Relaxed point defects in TiB2Ta (Amm2)

Each is one defect in a periodic cell, named by the atoms that it adds and removes. Nearby atoms may have rearranged, and its site needn't be the most stable one. Unless it was free, the lattice is the bulk crystal's, which may come from another functional.

One interstitial H atom (B8HTa4Ti4), relaxed in r2SCAN with the lattice free:
17
Lattice="-3.0905 -1.6364 4.3379 -3.0905 -1.6364 -4.3379 6.1809 -3.2727 0" pbc="T T T"
Ti -3.077 -1.639 -3.076
Ta 1.556 -3.276 -1.262
Ta -1.536 -3.26 -1.247
B 0.028 -4.915 -0.452
B -3.081 -1.643 -0.488
B 0.012 -1.637 -0.488
B -1.534 -4.913 0.519
B 1.561 -4.935 0.496
B -1.534 -1.64 0.53
B 1.551 -1.617 0.496
Ti -0.016 -3.276 1.24
Ti 3.128 -3.277 1.24
Ti -3.083 -3.277 1.262
H 1.556 -3.276 2.152
Ta 1.557 -4.929 3.091
Ta -1.534 -1.64 3.066
B -0.006 -3.273 3.886
